Relaxed surfaces of Sr3SnO (Pm-3m)

Miller indices refer to the conventional cell with roughly a = 5.2 Å. A slab's termination, or an adsorbate's site, needn't be the most stable one. Unless it was free, the lattice is the bulk crystal's, which may come from another functional.

A (100) slab (2 O, 2 Sn and 6 Sr atoms), relaxed in RPBE with the first 5 atoms held:
10
Lattice="5.2435 0 0 0 5.2435 0 0 0 23.2653" pbc="T T F"
Sr 2.622 0 10.322
Sr 0 2.622 10.322
O 2.622 2.622 10.322
Sn 0 0 12.944
Sr 2.622 2.622 12.944
Sr 2.622 2.622 7.615
Sn 0 0 8.018
O 2.622 2.622 15.421
Sr 2.622 0 15.567
Sr 0 2.622 15.567

A (100) slab (2 O, 2 Sn and 6 Sr atoms), relaxed in RPBE with the first 5 atoms held:
10
Lattice="5.2435 0 0 0 5.2435 0 0 0 23.2653" pbc="T T F"
Sr 2.622 2.622 6.365
Sn 0 0 6.768
Sr 2.622 0 9.072
Sr 0 2.622 9.072
O 2.622 2.622 9.072
Sr 2.622 2.622 11.712
Sn 0 0 11.883
O 2.622 2.622 14.208
Sr 2.622 0 14.353
Sr 0 2.622 14.353

A (100) slab (2 O, 2 Sn and 6 Sr atoms), relaxed in RPBE with the first 5 atoms held:
10
Lattice="5.2435 0 0 0 5.2435 0 0 0 23.2653" pbc="T T F"
Sr 2.622 0 6.449
Sr 0 2.622 6.449
O 2.622 2.622 6.594
Sn 0 0 9.072
Sr 2.622 2.622 9.072
Sr 2.622 0 11.75
Sr 0 2.622 11.75
O 2.622 2.622 11.723
Sn 0 0 14.047
Sr 2.622 2.622 14.456

A (100) slab with H added as an adsorbate (1 H, 4 O, 4 Sn and 12 Sr atoms), relaxed in RPBE with the first 10 atoms held:
21
Lattice="5.2435 5.2435 0 -5.2435 5.2435 0 0 0 23.2653" pbc="T T F"
Sr -2.622 2.622 6.365
Sr 2.622 2.622 6.365
Sn 0 0 6.768
Sn 0 5.244 6.768
O -2.622 2.622 9.072
Sr 0 2.622 9.072
O 2.622 2.622 9.072
Sr -2.622 5.244 9.072
Sr 2.622 5.244 9.072
Sr 0 7.865 9.072
Sr -2.622 7.86 11.709
Sr 2.622 7.86 11.709
Sn 0 10.479 11.777
Sn 0 5.236 11.927
O -2.622 7.853 14.23
O 2.622 7.853 14.23
Sr 0 2.538 14.355
Sr -2.69 5.234 14.355
Sr 2.69 5.234 14.355
Sr 0 7.928 14.354
H 0 10.473 15.465
